Relaxed structures: Pnma SrZnO2(001) on F-43m BAs(111)B

2 cells of SrZnO2(001) on 4 of BAs(111)B, with [010] along [10-1]; the film is strained by +1.4% and +1.1% in the plane and −0.9% along its normal. The learned potential PET-MAD placed the film on the substrate, for up to three pairs of terminations. DFT then relaxed up to 6 Å on each side of the interface, with the rest of the substrate held and the rest of the film rigid, and the same atoms of each slab alone.

The interface (32 As, 32 B, 32 O, 16 Sr and 16 Zn atoms), relaxed in r2SCAN+rVV10:
128
Lattice="6.7606 0 0 -3.3803 5.8548 0 0 0 56" pbc="T T F"
B 1.694 1.057 6.531
B 0.07 3.866 6.53
B 3.316 3.871 6.532
As -0.113 1.885 6.673
As 3.495 1.893 6.671
As -1.687 4.883 6.733
As 1.692 5.016 6.672
B -0.004 1.949 8.821
B 3.39 1.949 8.822
B 1.693 4.89 8.82
B -1.687 4.881 8.878
As -0.001 0.005 9.527
As 3.387 0.005 9.527
As -1.688 2.926 9.527
As 1.693 2.931 9.513
B 0 0 11.584
B 3.38 0 11.584
B -1.69 2.927 11.584
B 1.69 2.927 11.584
As 1.69 0.976 12.274
As 5.07 0.976 12.274
As 0 3.903 12.274
As 3.38 3.903 12.274
B 1.69 0.976 14.344
B 5.07 0.976 14.344
B 0 3.903 14.344
B 3.38 3.903 14.344
As 0 1.952 15.034
As 3.38 1.952 15.034
As -1.69 4.879 15.034
As 1.69 4.879 15.034
B 0 1.952 17.104
B 3.38 1.952 17.104
B -1.69 4.879 17.104
B 1.69 4.879 17.104
As 0 0 17.794
As 3.38 0 17.794
As -1.69 2.927 17.794
As 1.69 2.927 17.794
B 0 0 19.864
B 3.38 0 19.864
B -1.69 2.927 19.864
B 1.69 2.927 19.864
As 1.69 0.976 20.554
As 5.07 0.976 20.554
As 0 3.903 20.554
As 3.38 3.903 20.554
B 1.689 0.972 22.636
B 5.065 0.985 22.587
B -0.012 3.921 22.626
B 3.374 3.912 22.642
As 3.396 1.945 23.31
As -0.021 1.955 23.257
As 1.678 4.918 23.303
As -1.703 4.879 23.37
B -0.042 1.943 25.29
B 3.405 1.918 25.393
B 1.667 4.965 25.366
B -1.708 4.912 25.493
As 1.657 2.948 25.802
As -1.675 2.907 26.12
As 3.36 0.011 26.245
As 6.719 0.07 26.168
B 1.832 3.032 27.746
O 2.95 3.698 28.161
Zn -0.862 1.887 28.336
O 1.016 2.517 28.702
Sr -2.314 5.311 29.278
Zn 3.145 2.329 29.475
Sr 1.063 5.079 29.53
O 5.991 0.963 30.096
O 2.824 0.862 30.557
O -0.72 3.904 30.799
O 2.824 3.774 30.894
Sr 0.935 2.218 31.602
Sr 4.574 2.247 31.93
Zn -0.653 5.231 32.145
Zn 2.768 4.834 32.462
O 1.023 0.024 32.995
O 1.098 5.798 33.027
O -0.612 3.095 33.844
O 2.768 3.095 33.844
Zn 1.077 3.423 34.841
Zn 4.458 3.423 34.841
Sr 2.771 0.57 34.872
Sr 6.151 0.57 34.872
O -2.29 4.901 36.112
O 1.09 4.901 36.112
O 1.088 1.973 36.271
O 4.468 1.973 36.271
Zn 1.077 0.495 37.542
Zn 4.457 0.495 37.542
Sr -0.609 3.498 37.51
Sr 2.771 3.498 37.51
O 2.769 0.165 38.539
O 6.149 0.165 38.539
O 1.097 3.183 39.453
O 4.477 3.183 39.453
Zn -0.59 2.858 40.45
Zn 2.79 2.858 40.45
Sr -2.287 5.708 40.483
Sr 1.093 5.708 40.483
O -0.602 1.378 41.719
O 2.779 1.378 41.719
O -0.599 4.305 41.884
O 2.781 4.305 41.884
Sr 1.096 2.78 43.12
Sr 4.476 2.78 43.12
Zn -0.592 5.785 43.151
Zn 2.788 5.785 43.151
O 1.095 0.257 44.149
O 4.476 0.257 44.149
O -0.596 3.068 45.044
O 2.785 3.068 45.044
Zn 1.095 3.465 45.997
Zn 4.476 3.465 45.997
Sr 2.782 0.648 46.141
Sr 6.163 0.648 46.141
O -2.287 4.956 47.216
O 1.093 4.956 47.216
O 1.094 2.124 47.564
O 4.475 2.124 47.564
Sr -0.594 3.709 48.566
Sr 2.786 3.709 48.566
Zn 1.091 0.607 48.851
Zn 4.471 0.607 48.851
O 2.782 0.135 49.497
O 6.162 0.135 49.497

The strained slab of Pnma SrZnO2(001) alone (32 O, 16 Sr and 16 Zn atoms), relaxed in r2SCAN+rVV10:
64
Lattice="6.7606 0 0 -3.3803 5.8548 0 0 0 34.56" pbc="T T F"
O 1.048 3.322 6.775
O 4.428 3.322 6.775
Zn -0.642 2.83 7.422
Zn 2.738 2.83 7.422
Sr -2.332 5.575 7.713
Sr 1.048 5.575 7.713
O -0.642 1.301 8.703
O 2.738 1.301 8.703
O -0.642 4.323 9.062
O 2.738 4.323 9.062
Sr 1.048 2.775 10.147
Sr 4.428 2.775 10.147
Zn -0.642 5.813 10.284
Zn 2.738 5.813 10.284
O 1.048 0.373 11.228
O 4.429 0.373 11.228
O -0.645 3.169 12.129
O 2.735 3.169 12.129
Zn 1.045 3.497 13.126
Zn 4.425 3.497 13.126
Sr 2.738 0.645 13.157
Sr 6.118 0.645 13.157
O -2.323 4.975 14.397
O 1.057 4.975 14.397
O 1.055 2.048 14.556
O 4.436 2.048 14.556
Zn 1.044 0.57 15.827
Zn 4.425 0.57 15.827
Sr -0.642 3.572 15.795
Sr 2.739 3.572 15.795
O 2.736 0.24 16.824
O 6.117 0.24 16.824
O 1.064 3.257 17.738
O 4.445 3.257 17.738
Zn -0.623 2.932 18.736
Zn 2.757 2.932 18.736
Sr -2.319 5.782 18.768
Sr 1.061 5.782 18.768
O -0.634 1.452 20.004
O 2.746 1.452 20.004
O -0.632 4.38 20.169
O 2.749 4.38 20.169
Zn 2.755 0.005 21.436
Zn 6.136 0.005 21.436
Sr 1.063 2.854 21.405
Sr 4.443 2.854 21.405
O 1.063 0.331 22.434
O 4.443 0.331 22.434
O -0.628 3.142 23.329
O 2.752 3.142 23.329
Zn 1.063 3.54 24.282
Zn 4.443 3.54 24.282
Sr 2.75 0.723 24.426
Sr 6.13 0.723 24.426
O -2.32 5.03 25.501
O 1.06 5.03 25.501
O 1.062 2.198 25.849
O 4.442 2.198 25.849
Sr -0.627 3.784 26.851
Sr 2.754 3.784 26.851
Zn 1.058 0.682 27.136
Zn 4.438 0.682 27.136
O 2.749 0.209 27.782
O 6.13 0.209 27.782

The interface (32 As, 32 B, 32 O, 16 Sr and 16 Zn atoms), relaxed in r2SCAN+rVV10:
128
Lattice="6.7606 0 0 -3.3803 5.8548 0 0 0 57.6" pbc="T T F"
As -1.663 2.957 6.513
B -0.207 2.083 8.013
B 3.592 2.073 8.002
B -1.673 4.651 8.065
B 1.708 4.896 8.296
As 0.042 0.033 8.525
As 3.377 0.029 8.525
As 1.701 2.927 8.526
As 5.051 2.939 9.159
B 0.003 0.014 10.73
B 3.379 0.015 10.729
B 1.688 2.916 10.747
B 5.073 2.915 11.078
As 1.693 0.97 11.448
As 5.07 0.942 11.509
As 0.022 3.932 11.505
As 3.355 3.919 11.501
B 1.69 0.976 13.563
B 5.07 0.976 13.563
B 0 3.903 13.563
B 3.38 3.903 13.563
As 0 1.952 14.253
As 3.38 1.952 14.253
As -1.69 4.879 14.253
As 1.69 4.879 14.253
B 0 1.952 16.323
B 3.38 1.952 16.323
B -1.69 4.879 16.323
B 1.69 4.879 16.323
As 0 0 17.013
As 3.38 0 17.013
As -1.69 2.927 17.013
As 1.69 2.927 17.013
B 0 0 19.083
B 3.38 0 19.083
B -1.69 2.927 19.083
B 1.69 2.927 19.083
As 1.69 0.976 19.773
As 5.07 0.976 19.773
As 0 3.903 19.773
As 3.38 3.903 19.773
B 1.69 0.976 21.843
B 5.07 0.976 21.843
B 0 3.903 21.843
B 3.38 3.903 21.843
As 0 1.952 22.533
As 3.38 1.952 22.533
As -1.69 4.879 22.533
As 1.69 4.879 22.533
B 3.379 1.947 24.493
B -0.001 1.947 24.639
B -1.689 4.883 24.655
B 1.688 4.884 24.655
As 0 0.004 25.335
As 3.379 0.056 25.32
As 1.728 2.898 25.281
As 5.029 2.898 25.281
B 3.378 0.869 27.237
B 2.376 2.494 27.199
B 4.381 2.494 27.2
B -0.002 0.101 27.404
As 3.379 3.997 28.065
As 1.63 0.994 28.331
As 5.126 0.992 28.332
O 3.376 3.884 29.889
O -0.005 3.892 30.051
Zn -1.635 3.369 30.764
Zn 1.625 3.369 30.763
Sr 3.376 0.297 30.903
Sr -0.005 0.436 31.03
O 1.721 1.919 32.075
O 5.03 1.919 32.075
O -1.745 4.861 32.304
O 1.735 4.861 32.304
Sr 3.375 3.327 33.488
Sr -0.005 3.36 33.48
Zn 1.695 0.489 33.558
Zn 5.056 0.489 33.558
O 3.376 0.84 34.536
O -0.005 0.895 34.509
O -1.697 3.681 35.437
O 1.683 3.681 35.437
Zn -0.007 4.009 36.434
Zn 3.373 4.009 36.434
Sr 1.686 1.156 36.465
Sr 5.066 1.156 36.465
O 0.005 5.486 37.706
O 3.386 5.486 37.706
O 0.004 2.559 37.864
O 3.384 2.559 37.864
Zn -0.007 1.081 39.135
Zn 3.373 1.081 39.135
Sr -1.694 4.084 39.103
Sr 1.687 4.084 39.103
O 1.685 0.751 40.132
O 5.065 0.751 40.132
O 0.012 3.768 41.046
O 3.393 3.768 41.046
Zn -1.675 3.443 42.044
Zn 1.706 3.443 42.044
Sr 0.009 0.439 42.076
Sr 3.389 0.439 42.076
O 1.694 1.963 43.312
O 5.074 1.963 43.312
O -1.683 4.891 43.477
O 1.697 4.891 43.477
Zn 1.703 0.516 44.744
Zn 5.084 0.516 44.744
Sr 0.011 3.365 44.713
Sr 3.391 3.365 44.713
O 0.011 0.843 45.742
O 3.391 0.843 45.742
O -1.68 3.654 46.637
O 1.7 3.654 46.637
Zn 0.011 4.051 47.591
Zn 3.391 4.051 47.591
Sr 1.698 1.234 47.734
Sr 5.078 1.234 47.734
O 0.008 5.542 48.809
O 3.389 5.542 48.809
O 0.01 2.71 49.157
O 3.39 2.71 49.157
Sr -1.679 4.295 50.159
Sr 1.702 4.295 50.159
Zn 0.006 1.193 50.444
Zn 3.386 1.193 50.444
O 1.697 0.721 51.09
O 5.078 0.721 51.09
